Relaxed surfaces of Sc2SbS (Pnma)

Miller indices refer to the conventional cell with roughly a = 6.7 Å, b = 4.0 Å, c = 13.2 Å. A slab's termination, or an adsorbate's site, needn't be the most stable one. Unless it was free, the lattice is the bulk crystal's, which may come from another functional.

A (111) slab with H added as an adsorbate (HS12Sb12Sc24), relaxed in RPBE with the first 37 atoms held:
49
Lattice="7.8857 0 0 2.0754 13.786 0 0 0 27.2116" pbc="T T F"
Sc 1.485 5.179 6.733
Sb 6.928 6.296 7.346
S 3.168 6.709 7.538
Sc 4.538 4.478 8.086
S 5.982 2.401 8.255
Sb 2.031 2.868 8.261
Sc 7.804 0.835 9.228
Sc 1.176 7.464 9.181
Sc 5.008 7.616 9.192
Sc 4.089 0.939 9.32
Sc 7.441 4.229 9.541
Sb 4.1 12.601 9.486
S 7.982 13.006 9.764
Sc 9.55 11.102 10.211
S 3.022 8.825 10.353
Sb 7.115 9.293 10.42
Sb 4.947 5.258 10.876
S 1.054 5.738 10.999
Sc 2.458 3.597 11.296
Sc 4.631 10.406 11.542
S 3.998 1.642 11.736
Sb 7.798 2.17 11.754
Sc 2.925 6.951 12.325
Sc 7.946 13.735 12.341
Sc 2.015 0.051 12.371
Sc 7.036 6.835 12.387
Sb 2.163 11.616 12.958
S 5.963 12.144 12.976
Sc 5.33 3.38 13.17
Sc 7.503 10.189 13.416
S 8.907 8.048 13.713
Sb 5.014 8.528 13.836
Sb 2.846 4.493 14.292
S 6.939 4.961 14.359
Sc 0.411 2.684 14.501
S 1.979 0.78 14.948
Sb 5.861 1.185 15.226
Sc 2.537 9.551 15.177
Sc 5.873 12.841 15.394
Sc 4.894 6.209 15.525
Sc 8.805 6.323 15.529
Sc 2.163 12.944 15.489
Sb 7.944 10.902 16.342
S 3.989 11.385 16.476
Sc 5.448 9.313 16.899
S 6.803 7.014 17.068
Sb 2.931 7.549 17.401
Sc 8.243 8.673 18.077
H 6.454 9.342 18.686

A (111) slab with H added as an adsorbate (HS12Sb12Sc24), relaxed in RPBE with the first 37 atoms held:
49
Lattice="7.8857 0 0 2.0754 13.786 0 0 0 27.2116" pbc="T T F"
Sc 1.485 5.179 6.733
Sb 6.928 6.296 7.346
S 3.168 6.709 7.538
Sc 4.538 4.478 8.086
S 5.982 2.401 8.255
Sb 2.031 2.868 8.261
Sc 7.804 0.835 9.228
Sc 1.176 7.464 9.181
Sc 5.008 7.616 9.192
Sc 4.089 0.939 9.32
Sc 7.441 4.229 9.541
Sb 4.1 12.601 9.486
S 7.982 13.006 9.764
Sc 9.55 11.102 10.211
S 3.022 8.825 10.353
Sb 7.115 9.293 10.42
Sb 4.947 5.258 10.876
S 1.054 5.738 10.999
Sc 2.458 3.597 11.296
Sc 4.631 10.406 11.542
S 3.998 1.642 11.736
Sb 7.798 2.17 11.754
Sc 2.925 6.951 12.325
Sc 7.946 13.735 12.341
Sc 2.015 0.051 12.371
Sc 7.036 6.835 12.387
Sb 2.163 11.616 12.958
S 5.963 12.144 12.976
Sc 5.33 3.38 13.17
Sc 7.503 10.189 13.416
S 8.907 8.048 13.713
Sb 5.014 8.528 13.836
Sb 2.846 4.493 14.292
S 6.939 4.961 14.359
Sc 0.411 2.684 14.501
S 1.979 0.78 14.948
Sb 5.861 1.185 15.226
Sc 2.524 9.561 15.16
Sc 5.884 12.838 15.403
Sc 4.952 6.181 15.543
Sc 8.786 6.333 15.54
Sc 2.147 12.945 15.5
Sb 7.919 10.885 16.409
S 3.978 11.378 16.446
Sc 5.416 9.302 16.665
S 6.816 7.093 17.148
Sb 3.011 7.512 17.326
Sc 8.437 8.639 18.23
H 8.003 9.019 19.978

A (111) slab with NH2 added as an adsorbate (H2NS12Sb12Sc24), relaxed in RPBE with the first 37 atoms held:
51
Lattice="7.8857 0 0 2.0754 13.786 0 0 0 27.2116" pbc="T T F"
Sc 1.485 5.179 6.733
Sb 6.928 6.296 7.346
S 3.168 6.709 7.538
Sc 4.538 4.478 8.086
S 5.982 2.401 8.255
Sb 2.031 2.868 8.261
Sc 7.804 0.835 9.228
Sc 1.176 7.464 9.181
Sc 5.008 7.616 9.192
Sc 4.089 0.939 9.32
Sc 7.441 4.229 9.541
Sb 4.1 12.601 9.486
S 7.982 13.006 9.764
Sc 9.55 11.102 10.211
S 3.022 8.825 10.353
Sb 7.115 9.293 10.42
Sb 4.947 5.258 10.876
S 1.054 5.738 10.999
Sc 2.458 3.597 11.296
Sc 4.631 10.406 11.542
S 3.998 1.642 11.736
Sb 7.798 2.17 11.754
Sc 2.925 6.951 12.325
Sc 7.946 13.735 12.341
Sc 2.015 0.051 12.371
Sc 7.036 6.835 12.387
Sb 2.163 11.616 12.958
S 5.963 12.144 12.976
Sc 5.33 3.38 13.17
Sc 7.503 10.189 13.416
S 8.907 8.048 13.713
Sb 5.014 8.528 13.836
Sb 2.846 4.493 14.292
S 6.939 4.961 14.359
Sc 0.411 2.684 14.501
S 1.979 0.78 14.948
Sb 5.861 1.185 15.226
Sc 2.541 9.548 15.176
Sc 5.873 12.839 15.392
Sc 4.893 6.215 15.523
Sc 8.807 6.322 15.523
Sc 2.162 12.947 15.485
Sb 7.943 10.897 16.335
S 3.985 11.39 16.485
Sc 5.43 9.329 16.956
S 6.81 7.012 17.064
Sb 2.924 7.544 17.411
Sc 8.23 8.682 18.115
N 6.368 9.364 19.058
H 6.312 10.287 19.498
H 5.855 8.722 19.672
